Relaxed structures: P-3m1 Ba5Ta4O15(0001) on P63mc ZnO(11-20)

2 cells of Ba5Ta4O15(0001) on 2 of ZnO(11-20), with [11-20] along [1-100]; the film is strained by +3.9% and −3.1% in the plane and +0.1% along its normal. The learned potential PET-MAD placed the film on the substrate, for up to three pairs of terminations. DFT then relaxed up to 6 Å on each side of the interface, with the rest of the substrate held and the rest of the film rigid, and the same atoms of each slab alone.

The interface (20 Ba, 116 O, 16 Ta and 56 Zn atoms), relaxed in r2SCAN+rVV10:
208
Lattice="0 5.5981 0 -10.4037 0 0 0 0 60.48" pbc="T T F"
O -7.161 0.98 7.904
O -1.96 0.98 7.904
O -9.762 4.628 7.906
O -4.56 4.628 7.906
Zn -5.339 0.711 8.149
Zn -0.137 0.711 8.149
Zn -7.939 4.895 8.152
Zn -2.737 4.895 8.152
O -9.773 1.843 9.525
O -4.571 1.843 9.525
Zn -7.803 1.911 9.474
Zn -2.601 1.911 9.474
Zn -5.202 3.692 9.473
Zn 0 3.692 9.473
O -7.171 3.761 9.524
O -1.97 3.761 9.524
O -7.186 0.95 11.122
O -1.984 0.95 11.122
O -9.786 4.651 11.122
O -4.584 4.651 11.122
Zn -5.211 0.916 11.155
Zn -0.009 0.916 11.155
Zn -7.811 4.683 11.157
Zn -2.61 4.683 11.157
O -9.776 1.866 12.744
Zn -7.801 1.866 12.744
O -4.574 1.866 12.744
Zn -2.599 1.866 12.744
Zn -10.402 3.732 12.744
O -7.175 3.732 12.744
Zn -5.2 3.732 12.744
O -1.974 3.732 12.744
Zn -10.402 0.933 14.36
O -7.175 0.933 14.36
Zn -5.2 0.933 14.36
O -1.974 0.933 14.36
O -9.776 4.665 14.36
Zn -7.801 4.665 14.36
O -4.574 4.665 14.36
Zn -2.599 4.665 14.36
O -9.776 1.866 15.976
Zn -7.801 1.866 15.976
O -4.574 1.866 15.976
Zn -2.599 1.866 15.976
Zn -10.402 3.732 15.976
O -7.175 3.732 15.976
Zn -5.2 3.732 15.976
O -1.974 3.732 15.976
Zn -10.402 0.933 17.592
O -7.175 0.933 17.592
Zn -5.2 0.933 17.592
O -1.974 0.933 17.592
O -9.776 4.665 17.592
Zn -7.801 4.665 17.592
O -4.574 4.665 17.592
Zn -2.599 4.665 17.592
O -9.776 1.866 19.208
Zn -7.801 1.866 19.208
O -4.574 1.866 19.208
Zn -2.599 1.866 19.208
Zn -10.402 3.732 19.208
O -7.175 3.732 19.208
Zn -5.2 3.732 19.208
O -1.974 3.732 19.208
Zn -10.402 0.933 20.824
O -7.175 0.933 20.824
Zn -5.2 0.933 20.824
O -1.974 0.933 20.824
O -9.776 4.665 20.824
Zn -7.801 4.665 20.824
O -4.574 4.665 20.824
Zn -2.599 4.665 20.824
O -9.776 1.866 22.44
Zn -7.801 1.866 22.44
O -4.574 1.866 22.44
Zn -2.599 1.866 22.44
Zn -10.402 3.732 22.44
O -7.175 3.732 22.44
Zn -5.2 3.732 22.44
O -1.974 3.732 22.44
Zn -5.213 0.913 24.031
O -9.741 4.732 23.963
O -1.984 0.939 24.086
O -7.185 0.976 24.106
Zn -0.008 0.97 24.062
O -4.572 4.648 24.052
Zn -7.77 4.693 24.059
Zn -2.6 4.666 24.066
Zn -0.012 3.762 25.468
Zn -5.204 3.632 25.599
O -4.561 1.778 25.666
O -9.792 1.924 25.658
O -1.973 3.715 25.677
O -7.163 3.764 25.67
Zn -2.58 1.828 25.761
Zn -7.813 1.897 25.77
O -9.679 4.801 27.024
Zn -5.267 0.725 27.175
Zn -0.001 0.975 27.318
O -4.599 4.482 27.282
Zn -7.731 4.742 27.329
O -1.975 0.873 27.393
Zn -2.659 4.633 27.355
O -7.203 1.048 27.45
Zn -0.2 3.616 28.099
Zn -5.327 3.177 28.562
O -4.566 1.505 28.799
O -9.802 2.06 28.793
O -1.922 3.573 28.799
O -7.04 3.834 28.87
Zn -2.681 1.785 29.055
Zn -7.929 2.14 29.172
Ba -5.592 0.06 30.729
O -7.944 1.389 31.037
O -2.775 1.745 31.099
Ba -0.381 3.051 31.063
O -5.373 2.961 31.239
O -0.165 0.209 31.313
O -8.28 4.221 31.435
O -3.083 4.518 31.419
Ta -8.933 0.183 32.112
Ta -3.765 2.982 32.119
Ba -1.957 0.202 33.311
Ba -7.132 2.958 33.309
O -7.01 0.186 33.537
O -9.662 1.65 33.544
O -4.482 1.536 33.555
O -1.804 2.974 33.556
O -4.579 4.298 33.658
O -9.777 4.462 33.664
Ta -5.387 0.164 34.613
Ta -0.174 3.002 34.636
Ba -8.837 0.181 35.844
O -3.638 0.18 35.844
O -6.239 1.583 35.843
O -1.036 1.583 35.844
O -8.84 2.979 35.844
Ba -3.635 2.98 35.844
O -6.238 4.382 35.844
O -1.037 4.382 35.843
Ta -1.896 0.183 37.068
Ta -7.098 2.982 37.068
O -0.249 0.172 38.111
O -7.959 1.584 38.1
O -2.771 1.591 38.086
O -5.451 2.971 38.111
O -7.973 4.39 38.086
O -2.757 4.383 38.1
Ba -5.377 0.183 38.345
Ba -0.175 2.982 38.345
Ta -8.805 0.182 39.546
Ta -3.603 2.982 39.546
O -7.168 0.162 40.419
O -9.675 1.581 40.393
O -4.431 1.577 40.408
O -1.966 2.961 40.419
O -9.633 4.376 40.408
O -4.473 4.38 40.393
Ba -1.905 0.185 40.945
Ba -7.106 2.984 40.945
Ba -5.365 0.176 42.536
Ba -0.163 2.975 42.536
O -0.105 0.195 43.064
O -8.045 1.586 43.073
O -2.797 1.581 43.088
O -5.307 2.994 43.064
O -7.999 4.38 43.088
O -2.843 4.385 43.073
Ta -8.868 0.179 43.934
Ta -3.667 2.978 43.934
Ba -1.893 0.179 45.136
Ba -7.095 2.978 45.136
O -7.022 0.186 45.367
O -9.702 1.572 45.396
O -4.514 1.582 45.383
O -1.82 2.985 45.367
O -9.716 4.381 45.383
O -4.5 4.371 45.396
Ta -5.373 0.179 46.412
Ta -0.171 2.978 46.412
Ba -8.837 0.181 47.637
O -3.638 0.18 47.637
O -6.239 1.583 47.636
O -1.036 1.583 47.637
O -8.84 2.979 47.637
Ba -3.635 2.98 47.637
O -6.238 4.382 47.637
O -1.037 4.382 47.636
Ta -1.877 0.181 48.864
Ta -7.079 2.98 48.864
O -0.277 0.166 49.931
O -7.953 1.581 49.892
O -2.722 1.599 49.892
O -5.479 2.965 49.931
O -7.924 4.398 49.892
O -2.751 4.38 49.892
Ba -5.281 0.181 50.2
Ba -0.079 2.98 50.2
Ta -8.679 0.182 51.388
Ta -3.478 2.982 51.388
O -9.647 1.524 52.194
O -4.355 1.583 52.192
O -4.445 4.324 52.194
O -9.557 4.382 52.192
O -7.073 0.223 52.279
O -1.871 3.022 52.279
Ba -1.543 0.193 52.56
Ba -6.745 2.992 52.56

The strained slab of P-3m1 Ba5Ta4O15(0001) alone (20 Ba, 60 O and 16 Ta atoms), relaxed in r2SCAN+rVV10:
96
Lattice="0 5.5981 0 -10.4037 0 0 0 0 35.84" pbc="T T F"
Ba -5.537 0.118 7.142
Ba -0.335 2.917 7.142
O -2.679 1.744 7.444
O -5.36 2.794 7.423
O -7.881 4.543 7.444
O -0.158 5.593 7.423
O -8.341 1.715 7.495
O -3.139 4.514 7.495
Ta -8.949 0.175 8.297
Ta -3.747 2.974 8.297
Ba -1.961 0.186 9.473
Ba -7.162 2.985 9.473
O -6.995 0.235 9.733
O -1.793 3.034 9.733
O -9.792 1.526 9.802
O -4.468 1.542 9.765
O -9.67 4.341 9.765
O -4.59 4.325 9.802
Ta -5.384 0.178 10.816
Ta -0.182 2.977 10.816
Ba -8.835 0.181 12.031
O -3.637 0.179 12.031
O -6.237 1.583 12.03
O -1.035 1.583 12.031
O -8.838 2.978 12.031
Ba -3.634 2.98 12.031
O -6.237 4.381 12.031
O -1.035 4.381 12.03
Ta -1.895 0.182 13.255
Ta -7.096 2.982 13.255
O -0.248 0.171 14.298
O -7.958 1.583 14.287
O -2.769 1.591 14.273
O -5.45 2.97 14.298
O -7.971 4.39 14.273
O -2.756 4.382 14.287
Ba -5.376 0.183 14.532
Ba -0.174 2.982 14.532
Ta -8.803 0.182 15.733
Ta -3.602 2.981 15.733
O -7.167 0.161 16.606
O -9.673 1.581 16.581
O -4.43 1.577 16.595
O -1.965 2.96 16.606
O -9.632 4.376 16.595
O -4.471 4.38 16.581
Ba -1.903 0.185 17.132
Ba -7.105 2.984 17.132
Ba -5.363 0.176 18.723
Ba -0.161 2.975 18.723
O -0.103 0.195 19.252
O -8.043 1.586 19.26
O -2.795 1.581 19.275
O -5.305 2.994 19.252
O -7.997 4.38 19.275
O -2.841 4.385 19.26
Ta -8.867 0.179 20.121
Ta -3.665 2.978 20.121
Ba -1.892 0.179 21.323
Ba -7.094 2.978 21.323
O -7.02 0.186 21.554
O -9.701 1.572 21.583
O -4.512 1.581 21.57
O -1.819 2.985 21.554
O -9.714 4.38 21.57
O -4.499 4.371 21.583
Ta -5.372 0.179 22.599
Ta -0.17 2.978 22.599
Ba -8.835 0.181 23.824
O -3.637 0.179 23.824
O -6.237 1.583 23.823
O -1.035 1.583 23.824
O -8.838 2.978 23.824
Ba -3.634 2.98 23.824
O -6.237 4.381 23.824
O -1.035 4.381 23.823
Ta -1.876 0.181 25.051
Ta -7.078 2.98 25.051
O -0.276 0.166 26.119
O -7.951 1.581 26.079
O -2.72 1.599 26.079
O -5.478 2.965 26.119
O -7.922 4.398 26.079
O -2.75 4.38 26.079
Ba -5.279 0.181 26.387
Ba -0.077 2.98 26.387
Ta -8.678 0.182 27.575
Ta -3.476 2.981 27.575
O -9.645 1.524 28.381
O -4.354 1.582 28.379
O -4.443 4.323 28.381
O -9.556 4.381 28.379
O -7.072 0.223 28.466
O -1.87 3.022 28.466
Ba -1.542 0.192 28.747
Ba -6.744 2.991 28.747
